Relaxed structures from a DFT study of interstitial H in amorphous In-Sn-Zn oxide (In:Sn:Zn = 3:1:2)

They can include metastable forms and reference structures, such as a clean host or a free molecule. Learned potentials proposed many of the starting structures, and made any amorphous part.

A periodic cell (HIn30O85Sn10Zn20, charge -1), relaxed in r2SCAN:
146
Lattice="12.2943 0 0 0 12.2943 0 0 0 12.2943" pbc="T T T"
O 10.905 1.372 0.212
O 6.974 10.99 0.222
In 10.95 5.202 0.298
In 3.491 0.019 0.72
O 0.793 5.059 0.655
In 4.939 6.515 0.693
O 9.016 8.464 0.797
In 5.481 9.608 0.844
O 3.401 10.12 0.811
O 7.987 1.889 0.927
O 3.405 2.805 0.923
O 5.686 4.598 0.891
Zn 8.925 10.45 0.876
Zn 1.56 3.287 1.099
In 7.758 4.012 1.193
In 11.115 8.383 1.182
O 11.039 10.455 1.169
Zn 1.526 6.684 1.413
Zn 6.961 0.35 1.562
O 10.079 3.802 1.641
O 0.976 8.606 1.566
O 5.085 0.883 1.728
O 6.082 7.901 1.891
O 3.375 6.678 1.964
O 11.079 6.514 2.104
In 10.894 1.981 2.24
Zn 8.044 7.635 2.166
O 8.164 5.711 2.449
In 4.704 3.111 2.508
O 12.001 0.29 2.701
O 8.895 11.288 2.676
O 2.646 11.889 2.712
O 0.649 2.847 2.772
In 2.205 9.844 2.764
O 5.51 10.448 2.878
O 6.661 3.599 3.079
Zn 9.905 5.131 3.071
In 11.044 10.829 3.279
O 1.324 6.2 3.505
O 6.788 0.637 3.699
In 1.419 0.998 3.686
O 10.482 8.78 3.732
In 4.686 12.263 3.655
O 9.656 1.783 3.932
O 3.719 4.48 3.857
O 3.484 1.853 3.969
Zn 0.823 4.352 4.017
Sn 3.279 6.504 3.987
O 3.361 8.638 3.989
In 5.777 8.744 4.045
In 11.865 7.22 4.056
O 7.686 7.77 4.123
In 7.09 5.65 4.328
O 0.613 10.272 4.305
O 11.281 5.148 4.446
O 5.263 6.624 4.493
Sn 8.245 11.829 4.483
In 7.559 2.48 4.581
O 8.62 4.32 4.941
O 10.183 11.562 5.138
O 3.745 11.46 5.283
O 7.456 10.309 5.429
O 0.292 1.109 5.494
Sn 3.704 3.261 5.516
In 8.977 8.682 5.458
O 5.708 2.838 5.564
Sn 10.545 1.219 5.682
O 1.747 4.022 5.715
Zn 3.439 9.458 5.793
O 0.329 7.744 5.931
O 8.305 1.054 6.024
O 2.959 6.711 6.016
Sn 10.205 4.843 6.118
O 5.21 8.81 6.144
O 9.588 6.746 6.222
Sn 0.23 9.741 6.214
O 10.878 3.016 6.531
Zn 0.937 2.573 6.68
O 6.833 5.734 6.696
O 10.562 9.299 6.683
O 2.903 1.811 6.771
In 4.919 6.721 6.793
O 2.1 10.22 6.942
Zn 1.403 6.018 6.965
Zn 6.259 3.872 7.111
O 4.324 4.449 7.139
Sn 3.229 12.166 7.063
O 7.759 8.421 7.327
O 11.826 5.434 7.37
In 6.437 10.034 7.432
O 10.345 0.638 7.649
Zn 11.269 7.443 7.669
Zn 10.058 10.868 7.679
O 12.084 11.038 7.806
Sn 8.33 6.62 7.924
O 4.666 11.142 7.883
H 5.114 1.117 8.038
O 9.227 4.678 8.027
In 8.406 1.139 8.258
Zn 12.15 0.653 8.411
O 7.15 2.809 8.394
O 8.276 11.178 8.372
O 0.515 2.56 8.547
Zn 3.167 4.06 8.588
O 0.478 8.29 8.631
In 11.138 3.866 8.706
O 4.882 7.372 8.753
O 2.136 12.274 8.819
O 2.097 5.606 8.936
O 9.91 7.214 9.067
In 1.27 10.199 9.101
In 5.557 1.594 9.647
O 7.403 6.168 9.695
O 6.04 10.101 9.653
Zn 4.295 10.886 9.832
O 9.538 2.518 9.911
O 3.572 2.705 9.875
In 7.971 4.099 9.948
Zn 6.241 8.048 10.002
In 3.332 7.349 10.071
O 2.961 9.517 10.129
O 7.392 0.563 10.196
O 12.288 0.692 10.319
Zn 12.22 7.968 10.412
Sn 7.747 10.811 10.428
Sn 2.114 1.239 10.453
O 7.965 8.829 10.585
O 11.619 4.425 10.671
O 4.08 0.299 10.899
O 6.308 3.116 10.905
In 1.431 5.102 10.909
In 9.038 7.175 11.02
O 0.326 9.967 11.042
Zn 11.765 2.456 11.113
O 3.606 5.515 11.338
O 1.619 7.314 11.328
O 1.398 2.913 11.4
O 9.451 11.458 11.388
In 8.977 1.254 11.545
In 4.478 3.686 11.649
O 5.019 8.05 11.591
O 11.053 7.184 11.7
O 8.823 5.084 11.798
Zn 1.982 9.283 11.983
In 11.881 11.722 12.006
O 1.644 0.217 12.185

A periodic cell (HIn30O85Sn10Zn20, charge -1), relaxed in HSE06:
146
Lattice="12.2943 0 0 0 12.2943 0 0 0 12.2943" pbc="T T T"
O 10.908 1.364 0.206
O 6.944 10.993 0.225
In 10.955 5.213 0.266
O 0.788 5.064 0.635
In 4.92 6.527 0.705
In 3.49 12.251 0.728
O 9.023 8.473 0.825
O 3.405 10.096 0.822
O 7.966 1.911 0.878
O 3.433 2.894 0.936
O 5.73 4.649 0.853
In 5.486 9.604 0.861
Zn 8.925 10.453 0.882
Zn 1.569 3.296 1.089
In 7.763 4.03 1.188
In 11.111 8.386 1.187
O 11.066 10.452 1.176
Zn 6.92 0.393 1.525
Zn 1.5 6.657 1.475
O 10.099 3.806 1.61
O 0.984 8.593 1.571
O 5.038 0.867 1.734
O 6.073 7.901 1.897
O 3.369 6.633 1.987
O 11.122 6.519 2.093
In 10.906 1.987 2.23
Zn 8.033 7.625 2.167
In 4.691 3.115 2.534
O 8.174 5.699 2.478
O 11.996 0.289 2.691
O 8.918 11.261 2.694
O 2.631 11.861 2.726
O 0.653 2.846 2.764
In 2.189 9.824 2.782
O 5.485 10.427 2.899
O 6.652 3.569 3.039
Zn 9.94 5.144 3.03
In 11.047 10.827 3.287
O 1.325 6.193 3.544
O 6.79 0.617 3.674
In 1.409 0.994 3.67
O 10.495 8.769 3.739
In 4.677 12.251 3.656
O 9.664 1.812 3.912
O 3.727 4.469 3.891
O 3.473 1.847 3.97
Zn 0.809 4.339 4.038
Sn 3.286 6.485 4.005
O 3.345 8.617 3.994
In 5.766 8.725 4.046
In 11.867 7.221 4.077
O 7.68 7.782 4.132
O 0.602 10.262 4.326
In 7.111 5.675 4.354
In 7.546 2.472 4.549
O 11.259 5.158 4.45
O 5.271 6.616 4.49
Sn 8.245 11.826 4.471
O 8.573 4.308 4.978
O 10.179 11.591 5.119
O 3.756 11.468 5.293
O 7.486 10.32 5.446
O 0.267 1.137 5.457
O 5.704 2.827 5.543
Sn 3.705 3.24 5.528
In 8.978 8.683 5.461
Sn 10.528 1.236 5.662
O 1.752 4.007 5.73
Zn 3.449 9.473 5.783
O 0.334 7.753 5.936
O 8.298 1.052 5.987
O 2.979 6.682 6.02
Sn 10.178 4.84 6.112
O 5.214 8.807 6.143
O 9.567 6.739 6.216
Sn 0.236 9.737 6.236
O 10.84 3.022 6.516
Zn 0.936 2.547 6.677
O 6.823 5.743 6.71
O 10.566 9.314 6.662
O 2.902 1.781 6.761
In 4.923 6.723 6.8
O 2.107 10.235 6.944
Zn 1.418 5.961 6.961
Zn 6.27 3.856 7.093
O 4.331 4.417 7.138
Sn 3.228 12.15 7.071
O 11.811 5.434 7.348
O 7.758 8.419 7.325
In 6.45 10.036 7.423
O 10.316 0.642 7.628
Zn 11.272 7.44 7.66
Zn 10.055 10.876 7.66
O 12.094 11.056 7.797
Sn 8.327 6.624 7.921
O 4.706 11.182 7.869
O 9.236 4.695 8.032
H 5.128 1.163 8.056
In 8.383 1.124 8.236
Zn 12.097 0.66 8.438
O 7.185 2.808 8.38
O 8.274 11.18 8.381
O 0.458 2.55 8.528
Zn 3.207 4.054 8.612
O 0.44 8.348 8.621
In 11.137 3.891 8.694
O 4.876 7.35 8.76
O 2.176 12.268 8.843
O 2.097 5.576 8.935
O 9.899 7.229 9.053
In 1.265 10.224 9.113
O 6.048 10.093 9.637
In 5.559 1.588 9.67
O 7.421 6.163 9.687
Zn 4.295 10.88 9.811
O 9.545 2.526 9.934
O 3.577 2.696 9.91
In 7.982 4.095 9.94
Zn 6.232 8.048 10.017
In 3.335 7.349 10.07
O 2.958 9.512 10.11
O 7.389 0.559 10.19
O 0.034 0.671 10.334
Zn 12.219 8 10.413
Sn 7.734 10.81 10.43
Sn 2.138 1.229 10.477
O 7.955 8.832 10.619
O 11.635 4.431 10.655
O 4.078 0.283 10.918
O 6.3 3.136 10.869
In 1.442 5.101 10.907
In 9.04 7.18 10.997
Zn 11.773 2.448 11.089
O 0.35 9.996 11.055
O 3.603 5.521 11.327
O 1.614 7.312 11.281
O 1.402 2.906 11.393
O 9.415 11.455 11.402
In 8.984 1.248 11.534
O 5.009 8.052 11.608
In 4.504 3.717 11.655
O 11.039 7.204 11.696
O 8.834 5.106 11.793
Zn 1.99 9.255 11.982
In 11.919 11.735 12.046
O 1.658 0.249 12.221

A periodic cell (HIn30O85Sn10Zn20, charge -1), relaxed in r2SCAN:
146
Lattice="12.2943 0 0 0 12.2943 0 0 0 12.2943" pbc="T T T"
O 10.86 1.344 0.179
O 6.881 10.959 0.177
In 10.924 5.161 0.286
O 0.798 5.059 0.612
In 5.204 6.52 0.633
In 3.423 0.134 0.847
O 8.974 8.482 0.767
O 7.971 1.836 0.93
O 3.347 2.67 0.926
O 5.593 4.443 0.945
In 5.37 9.643 0.9
O 3.281 10.165 0.86
Zn 8.889 10.441 0.857
Zn 1.536 3.29 1.094
In 11.058 8.337 1.142
In 7.728 3.976 1.173
O 11.053 10.412 1.153
Zn 1.681 6.694 1.282
Zn 6.931 0.322 1.586
O 10.061 3.772 1.666
O 5.082 0.9 1.815
O 3.528 6.663 1.872
O 6.058 8.013 1.975
O 0.813 8.418 1.957
O 11.001 6.468 2.056
Zn 7.996 7.617 2.115
In 10.847 1.945 2.219
O 8.121 5.696 2.395
In 4.708 3.096 2.498
O 11.983 0.267 2.675
O 8.9 11.265 2.65
O 0.617 2.823 2.755
In 2.157 9.827 2.776
O 2.666 11.868 2.848
O 5.477 10.505 2.924
O 6.674 3.596 3.119
Zn 9.88 5.138 3.071
In 11.054 10.794 3.265
O 1.437 6.095 3.416
O 6.809 0.63 3.721
In 1.375 0.999 3.698
O 10.531 8.764 3.73
In 4.695 0 3.765
O 9.63 1.681 3.928
O 3.814 4.48 3.867
Sn 3.352 6.507 3.912
In 12.048 7.268 3.86
O 3.439 1.844 4.014
Zn 0.811 4.335 3.989
O 3.381 8.658 3.982
O 7.729 7.736 4.106
In 5.851 8.793 4.077
In 7.089 5.626 4.296
O 0.638 10.353 4.344
O 11.33 5.21 4.403
O 5.299 6.683 4.513
Sn 8.283 11.832 4.459
In 7.559 2.473 4.61
O 8.68 4.314 4.874
O 10.195 11.519 5.152
In 9.071 8.6 5.41
O 7.515 10.268 5.379
O 0.308 1.082 5.519
Sn 3.692 3.278 5.519
O 5.679 2.762 5.588
O 4.091 11.46 5.558
Sn 10.561 1.188 5.681
O 1.737 4.04 5.694
O 0.413 7.737 5.829
Zn 3.452 9.458 5.768
O 8.317 1.039 6.04
O 2.989 6.705 5.963
Sn 10.264 4.835 6.058
O 5.23 8.871 6.223
Sn 0.269 9.701 6.201
O 9.611 6.699 6.259
O 10.943 3.006 6.447
O 6.82 5.67 6.643
Zn 0.892 2.621 6.675
O 10.608 9.231 6.702
O 2.885 1.88 6.827
In 4.92 6.709 6.785
Zn 1.388 6.038 6.874
O 2.179 10.26 6.961
Zn 6.227 3.847 7.106
O 4.309 4.455 7.145
Sn 3.246 12.26 7.15
O 7.813 8.328 7.259
O 11.82 5.434 7.372
In 6.623 9.993 7.373
O 10.348 0.619 7.645
Zn 10.087 10.848 7.616
Zn 11.201 7.412 7.732
O 12.105 11.03 7.752
O 9.176 4.538 7.942
Sn 8.314 6.519 7.908
In 8.383 1.089 8.247
O 8.306 11.124 8.345
O 4.88 12.226 8.284
Zn 12.149 0.652 8.405
O 6.912 2.607 8.379
O 0.447 2.561 8.543
Zn 3.152 4.062 8.597
In 11.078 3.864 8.693
O 0.429 8.261 8.659
O 4.84 7.305 8.762
O 2.083 12.257 8.845
O 2.057 5.606 8.923
O 9.836 7.072 9.128
In 1.224 10.181 9.079
O 5.97 10.095 9.426
In 5.486 1.479 9.65
O 7.323 6.013 9.604
O 9.415 2.421 9.838
O 3.59 2.607 9.793
In 7.874 3.992 9.927
Zn 4.297 10.953 9.852
Zn 6.12 8.046 10.019
O 2.984 9.552 10
In 3.296 7.3 10.087
O 7.324 0.477 10.162
O 12.28 0.648 10.321
Sn 7.676 10.752 10.403
Sn 2.103 1.187 10.494
Zn 12.18 7.951 10.46
O 7.861 8.777 10.499
O 11.594 4.354 10.664
O 6.256 3.018 10.924
In 1.4 5.05 10.871
O 4.031 0.286 11.014
Zn 11.766 2.413 11.102
In 8.831 7.056 11.088
O 0.36 9.953 11.057
O 3.557 5.434 11.27
O 1.41 2.885 11.371
O 1.626 7.385 11.421
O 9.38 11.405 11.377
In 8.918 1.204 11.527
O 4.841 8.157 11.589
In 4.428 3.624 11.655
O 8.84 4.891 11.743
O 10.954 7.144 11.668
Zn 2.113 9.37 11.839
In 11.867 11.702 12.024
H 6.953 6.586 12.148
O 1.592 0.214 12.249

A periodic cell (HIn30O85Sn10Zn20, charge -1), relaxed in HSE06:
146
Lattice="12.2943 0 0 0 12.2943 0 0 0 12.2943" pbc="T T T"
O 10.857 1.333 0.175
O 6.853 10.958 0.181
In 10.925 5.176 0.272
O 0.797 5.061 0.598
In 5.202 6.529 0.646
O 8.977 8.489 0.784
In 3.421 0.1 0.859
O 7.952 1.853 0.896
O 3.366 2.711 0.927
O 5.608 4.459 0.938
In 5.37 9.647 0.924
O 3.287 10.162 0.875
Zn 8.886 10.443 0.863
Zn 1.542 3.288 1.087
In 7.73 3.987 1.175
In 11.048 8.339 1.154
O 11.072 10.409 1.153
Zn 1.678 6.686 1.305
Zn 6.904 0.357 1.571
O 10.081 3.772 1.645
O 5.051 0.889 1.829
O 3.532 6.645 1.89
O 11.021 6.471 2.045
O 6.049 8.017 1.98
O 0.813 8.417 1.973
Zn 7.984 7.603 2.106
In 10.857 1.948 2.212
O 8.123 5.686 2.414
In 4.705 3.112 2.501
O 11.979 0.267 2.668
O 0.62 2.818 2.749
O 8.916 11.248 2.668
In 2.153 9.815 2.795
O 2.655 11.853 2.862
Zn 9.898 5.139 3.048
O 5.455 10.487 2.957
O 6.673 3.575 3.101
In 11.052 10.795 3.265
O 1.443 6.099 3.434
O 6.812 0.611 3.715
In 1.368 0.996 3.688
O 10.542 8.759 3.732
In 4.687 12.29 3.773
O 9.635 1.693 3.912
O 3.818 4.475 3.878
Sn 3.359 6.498 3.923
In 12.058 7.276 3.862
O 3.433 1.841 4.012
Zn 0.804 4.337 3.991
O 3.369 8.648 3.998
O 7.725 7.739 4.11
In 5.847 8.773 4.082
In 7.102 5.633 4.309
O 0.625 10.349 4.349
O 11.32 5.226 4.401
O 5.306 6.673 4.512
Sn 8.286 11.828 4.459
In 7.55 2.464 4.593
O 8.658 4.306 4.888
O 10.195 11.541 5.139
In 9.08 8.587 5.404
O 7.553 10.27 5.399
O 0.29 1.086 5.49
Sn 3.688 3.268 5.515
O 5.676 2.763 5.57
O 4.093 11.488 5.578
Sn 10.551 1.2 5.664
O 1.741 4.028 5.688
O 0.43 7.758 5.821
Zn 3.477 9.491 5.771
O 8.318 1.043 6.021
Sn 10.255 4.833 6.044
O 3.011 6.68 5.964
O 5.247 8.869 6.225
Sn 0.272 9.709 6.203
O 9.598 6.687 6.251
O 10.945 3.015 6.402
Zn 0.874 2.613 6.656
O 6.812 5.668 6.653
O 10.614 9.238 6.681
O 2.872 1.871 6.813
In 4.926 6.707 6.792
Zn 1.391 6.037 6.861
O 2.176 10.28 6.954
Zn 6.221 3.831 7.099
O 4.304 4.43 7.139
Sn 3.239 12.271 7.164
O 11.816 5.448 7.35
O 7.83 8.303 7.258
In 6.662 9.963 7.373
O 10.335 0.63 7.626
Zn 10.088 10.856 7.596
Zn 11.194 7.426 7.736
O 12.108 11.03 7.746
O 9.204 4.531 7.927
Sn 8.317 6.496 7.902
In 8.379 1.086 8.243
O 4.854 12.251 8.304
Zn 12.12 0.655 8.425
O 6.92 2.597 8.378
O 8.31 11.124 8.352
O 0.4 2.566 8.524
Zn 3.163 4.053 8.602
In 11.098 3.914 8.683
O 0.407 8.287 8.668
O 4.837 7.288 8.77
O 2.052 5.588 8.939
O 2.086 12.262 8.855
O 9.825 7.062 9.118
In 1.224 10.189 9.076
O 5.979 10.101 9.405
O 7.347 5.98 9.592
In 5.487 1.482 9.654
O 3.59 2.595 9.807
Zn 4.296 10.955 9.838
O 9.393 2.411 9.856
In 7.876 3.977 9.942
Zn 6.098 8.064 10.041
O 2.987 9.544 9.975
In 3.299 7.281 10.09
O 7.312 0.468 10.157
O 0.013 0.637 10.335
Sn 7.665 10.753 10.403
Sn 2.118 1.178 10.512
Zn 12.199 7.981 10.486
O 7.85 8.781 10.509
O 11.598 4.355 10.66
O 6.239 3.024 10.904
In 1.409 5.034 10.876
O 4.014 0.276 11.032
Zn 11.766 2.405 11.084
In 8.831 7.059 11.065
O 0.392 9.984 11.06
O 3.552 5.423 11.261
O 1.411 2.877 11.361
O 1.639 7.389 11.413
O 9.344 11.401 11.386
In 8.917 1.19 11.525
O 4.821 8.158 11.608
In 4.439 3.636 11.661
O 10.941 7.162 11.668
O 8.839 4.907 11.751
Zn 2.149 9.364 11.821
H 6.949 6.608 12.148
In 11.903 11.712 12.056
O 1.599 0.245 12.28

A periodic cell (HIn30O85Sn10Zn20, charge -1), relaxed in r2SCAN:
146
Lattice="12.2943 0 0 0 12.2943 0 0 0 12.2943" pbc="T T T"
O 6.941 10.781 0.003
O 10.916 1.389 0.058
In 10.947 5.242 0.27
O 0.784 5.085 0.616
In 4.87 6.524 0.664
O 8.913 8.538 0.746
In 3.397 0.094 0.82
O 3.399 2.757 0.845
O 5.639 4.63 0.868
In 5.451 9.651 0.902
O 3.331 10.15 0.873
Zn 8.797 10.799 0.987
Zn 1.537 3.255 1.071
In 7.756 4.207 1.079
O 10.972 10.516 1.169
O 8.65 0.692 1.259
Zn 1.538 6.748 1.299
In 10.96 8.436 1.292
O 9.937 3.748 1.575
O 5.045 0.838 1.8
Zn 6.928 0.95 1.871
O 3.353 6.872 1.948
O 6.021 7.906 1.877
O 0.73 8.443 2.034
In 10.447 1.743 2.073
O 10.919 6.47 2.059
Zn 7.955 7.628 2.098
In 4.7 3.102 2.422
O 6.831 2.921 2.575
O 8.013 5.703 2.563
O 0.686 2.842 2.739
O 11.808 0.342 2.772
In 2.147 9.813 2.774
O 2.607 11.881 2.847
O 5.418 10.454 2.924
Zn 9.851 5.082 3.039
O 8.879 10.836 2.984
In 11.023 10.802 3.329
O 1.41 6.092 3.477
In 1.291 1.03 3.632
O 3.859 4.544 3.775
O 10.567 8.727 3.76
In 4.635 12.261 3.751
O 6.705 0.587 3.918
In 12.025 7.23 3.899
O 9.501 1.589 3.973
O 3.514 1.893 3.973
Zn 0.798 4.312 3.953
Sn 3.322 6.547 3.951
O 3.36 8.688 4.04
O 7.705 7.913 4.076
In 5.783 8.816 4.107
O 0.618 10.387 4.34
O 11.296 5.177 4.379
In 7.533 2.508 4.559
In 7.266 5.9 4.597
O 5.307 6.717 4.556
Sn 8.264 11.856 4.559
O 8.633 4.29 4.849
O 10.181 11.514 5.301
Sn 3.718 3.356 5.442
In 9.072 8.716 5.4
O 0.286 1.108 5.506
O 5.77 3.103 5.468
O 7.463 10.312 5.474
O 4.104 11.464 5.591
Sn 10.542 1.21 5.709
O 1.756 4.096 5.67
Zn 3.448 9.483 5.816
O 0.412 7.745 5.853
Sn 10.233 4.86 6.037
O 2.973 6.718 5.99
O 8.278 1.126 6.124
O 9.365 6.647 6.052
Sn 0.26 9.719 6.185
O 5.197 8.859 6.313
O 10.92 3.048 6.437
Zn 0.93 2.623 6.592
O 2.926 1.923 6.724
O 6.788 5.702 6.747
In 4.88 6.717 6.808
O 10.611 9.171 6.753
Zn 1.354 6.072 6.856
O 2.142 10.234 6.944
O 4.269 4.453 7.147
Sn 3.314 0.047 7.166
Zn 6.184 3.84 7.224
O 11.766 5.518 7.334
O 7.802 8.354 7.258
In 6.621 10.047 7.386
Zn 10.094 10.887 7.594
O 10.367 0.666 7.664
O 12.094 11.02 7.742
Zn 11.272 7.473 7.814
Sn 8.328 6.568 7.886
O 9.182 4.625 7.963
O 4.947 0.032 8.294
Zn 12.187 0.669 8.343
In 8.385 1.144 8.285
O 8.317 11.155 8.332
O 0.522 2.616 8.468
Zn 2.955 3.924 8.459
O 6.924 2.761 8.617
In 11.134 3.871 8.639
O 0.516 8.235 8.716
O 2.121 12.218 8.8
O 2.071 5.604 8.943
O 4.996 7.069 8.869
In 1.291 10.187 9.025
O 9.831 7.088 9.103
H 6.24 6.002 9.342
O 5.966 10.153 9.406
O 3.378 2.482 9.61
O 7.204 5.885 9.561
O 9.648 2.458 9.745
In 5.426 1.539 9.789
Zn 4.29 10.995 9.819
O 3.076 9.473 9.914
In 8.17 4.006 10.038
In 3.303 7.215 10.047
Zn 6.046 8.267 10.025
O 7.322 0.524 10.149
O 0.031 0.661 10.244
O 7.878 8.767 10.307
Sn 7.739 10.78 10.375
Sn 2.056 1.176 10.495
O 11.596 4.453 10.621
Zn 0.082 8.036 10.555
In 1.447 4.988 10.895
O 3.964 0.223 11.017
Zn 11.728 2.461 11.002
O 0.487 10.024 11.031
In 9.121 7.41 11.113
O 9.487 11.424 11.215
O 3.601 5.402 11.33
O 1.356 2.889 11.387
In 8.905 1.227 11.531
In 4.616 3.562 11.538
O 1.758 7.427 11.495
O 4.899 8.092 11.586
O 7.621 2.908 11.742
O 8.896 5.395 11.74
O 11.128 7.321 11.754
Zn 2.241 9.405 11.784
In 11.801 11.705 11.93
O 1.542 0.245 12.282

A periodic cell (HIn30O85Sn10Zn20, charge -1), relaxed in HSE06:
146
Lattice="12.2943 0 0 0 12.2943 0 0 0 12.2943" pbc="T T T"
O 6.881 10.778 0.017
In 10.942 5.215 0.26
O 0.78 4.987 0.652
In 4.876 6.562 0.75
O 8.874 8.484 0.771
In 3.389 0.097 0.883
O 3.506 2.742 0.912
O 5.671 4.668 0.879
O 3.285 10.157 0.936
Zn 8.791 10.79 0.909
In 7.786 4.202 1.016
In 5.421 9.684 1.004
Zn 1.642 3.193 1.071
O 10.942 10.474 1.121
O 8.638 0.721 1.164
Zn 1.527 6.721 1.314
In 10.924 8.402 1.281
O 9.949 3.727 1.55
O 5.056 0.684 1.829
Zn 6.917 0.904 1.84
In 10.357 1.703 1.994
O 3.334 6.991 1.971
O 6.026 7.947 1.95
O 0.684 8.452 2.02
O 10.858 6.431 2.06
Zn 7.953 7.576 2.174
O 6.897 2.878 2.486
In 4.8 3.159 2.462
O 7.934 5.633 2.557
O 11.7 0.292 2.653
O 0.852 2.756 2.763
In 2.094 9.818 2.808
O 8.801 10.871 2.913
O 2.583 11.928 2.956
Zn 9.787 5.026 3.071
O 5.369 10.444 3.061
In 10.926 10.769 3.292
O 1.377 6.12 3.437
In 1.089 0.887 3.642
O 3.798 4.651 3.696
O 10.494 8.712 3.734
In 11.936 7.179 3.844
O 6.703 0.629 3.942
O 9.495 1.67 3.935
Zn 0.803 4.307 3.876
In 4.624 12.284 3.86
O 3.971 2.025 4.035
Sn 3.26 6.648 3.964
O 3.254 8.75 4.124
O 7.691 7.756 4.174
In 5.846 8.808 4.179
O 0.524 10.416 4.32
O 11.291 5.129 4.382
In 7.579 2.553 4.495
Sn 8.212 11.833 4.525
In 7.034 5.707 4.564
O 5.226 6.788 4.584
O 8.683 4.379 4.854
O 5.99 3.695 5.222
O 10.107 11.572 5.21
Sn 3.734 3.529 5.376
In 9.054 8.649 5.429
O 7.454 10.283 5.445
O 0.141 1.171 5.457
O 1.725 4.154 5.62
Sn 10.425 1.239 5.711
O 0.238 7.641 5.789
Zn 3.482 9.728 5.844
O 4.026 11.651 5.806
O 2.976 6.612 5.997
O 8.239 1.173 6.088
Sn 10.249 4.884 6.068
Sn 0.217 9.634 6.138
O 9.572 6.727 6.27
O 5.19 8.939 6.336
O 2.848 1.995 6.452
Zn 0.897 2.653 6.514
O 10.784 3.041 6.495
Zn 1.264 6.033 6.665
O 10.589 9.259 6.719
O 6.778 5.844 6.787
In 4.851 6.837 6.833
O 2.001 9.673 6.954
O 4.309 4.362 7.143
Zn 6.263 3.95 7.192
O 7.823 8.401 7.282
Sn 3.677 0.531 7.403
O 11.798 5.42 7.379
In 6.644 10.077 7.395
O 10.27 0.616 7.649
Zn 10.105 10.896 7.636
O 12.174 11.044 7.717
Zn 11.209 7.407 7.79
Sn 8.317 6.619 7.938
O 9.181 4.689 8.031
O 5.472 0.476 8.13
In 8.254 1.129 8.239
Zn 12.103 0.647 8.298
O 0.47 2.528 8.383
O 8.276 11.162 8.353
Zn 2.983 3.852 8.469
O 6.971 2.87 8.601
In 11.114 3.794 8.653
O 0.394 8.161 8.755
O 2.593 11.871 8.832
O 4.97 7.09 8.899
In 1.329 10.043 8.936
O 3.337 2.073 9.103
O 2.176 5.481 9.075
O 9.786 7.155 9.165
H 6.24 6.064 9.372
O 5.868 10.253 9.377
O 7.194 5.928 9.596
O 9.64 2.436 9.69
In 5.522 1.688 9.888
Zn 4.157 10.913 9.918
In 8.223 4.045 9.992
O 3.037 9.316 9.994
In 3.305 7.14 10.121
Zn 5.956 8.349 10.061
O 0.213 0.567 10.171
O 7.338 0.565 10.182
O 7.797 8.814 10.332
Sn 2.185 1.029 10.447
Sn 7.666 10.819 10.386
Zn 0.036 8.02 10.587
O 11.657 4.335 10.652
Zn 11.948 2.385 11.001
In 1.461 4.971 10.957
O 0.511 10.007 11.008
O 4.027 0.221 11.065
In 9.058 7.436 11.134
O 9.438 11.404 11.199
O 1.607 2.826 11.286
In 8.963 1.251 11.447
O 3.623 5.426 11.466
O 1.699 7.338 11.532
In 4.639 3.61 11.614
O 7.652 2.935 11.673
O 8.915 5.396 11.723
O 4.9 8.114 11.671
O 11.079 7.284 11.774
Zn 2.208 9.337 11.836
In 11.855 11.661 11.922
O 1.578 0.232 12.287
O 10.977 1.343 12.27
